Relaxed structures from a DFT study of gaseous Ru(MeCp)H; name: hydrido(methylcyclopentadienyl)ruthenium

They can include metastable forms and fragments. An ion may have rearranged or come apart. Learned potentials proposed many of the starting structures.

The cation of Ru(MeCp)H (6 C, 8 H and 1 Ru atoms, charge +1, doublet), relaxed in ωB97X-D3(BJ):
15
pbc="F F F"
Ru 1.255 -1.012 -0.372
C -0.436 -0.594 1.114
C -0.655 0.036 -0.147
C -1.842 -0.133 -1.04
C 0.462 0.926 -0.393
C 1.392 0.781 0.691
C 0.839 -0.198 1.598
H -1.09 -1.34 1.569
H -2.583 0.648 -0.8
H -2.322 -1.111 -0.895
H -1.566 -0.014 -2.097
H 0.555 1.602 -1.243
H 2.326 1.326 0.826
H 1.316 -0.552 2.513
H 2.348 -0.365 -1.324

The anion of Ru(MeCp)H (6 C, 8 H and 1 Ru atoms, charge -1, doublet), relaxed in ωB97X-D3(BJ):
15
pbc="F F F"
Ru 0.415 1.083 1.195
C -1.103 -0.354 0.511
C -0.137 0.007 -0.51
C -0.465 0.616 -1.845
C 1.15 -0.537 -0.125
C 0.99 -1.132 1.166
C -0.39 -1.027 1.553
H -2.18 -0.185 0.463
H 0.398 1.181 -2.229
H -1.302 1.324 -1.744
H -0.743 -0.153 -2.592
H 2.06 -0.523 -0.728
H 1.777 -1.609 1.754
H -0.819 -1.411 2.481
H 0.349 2.721 0.651
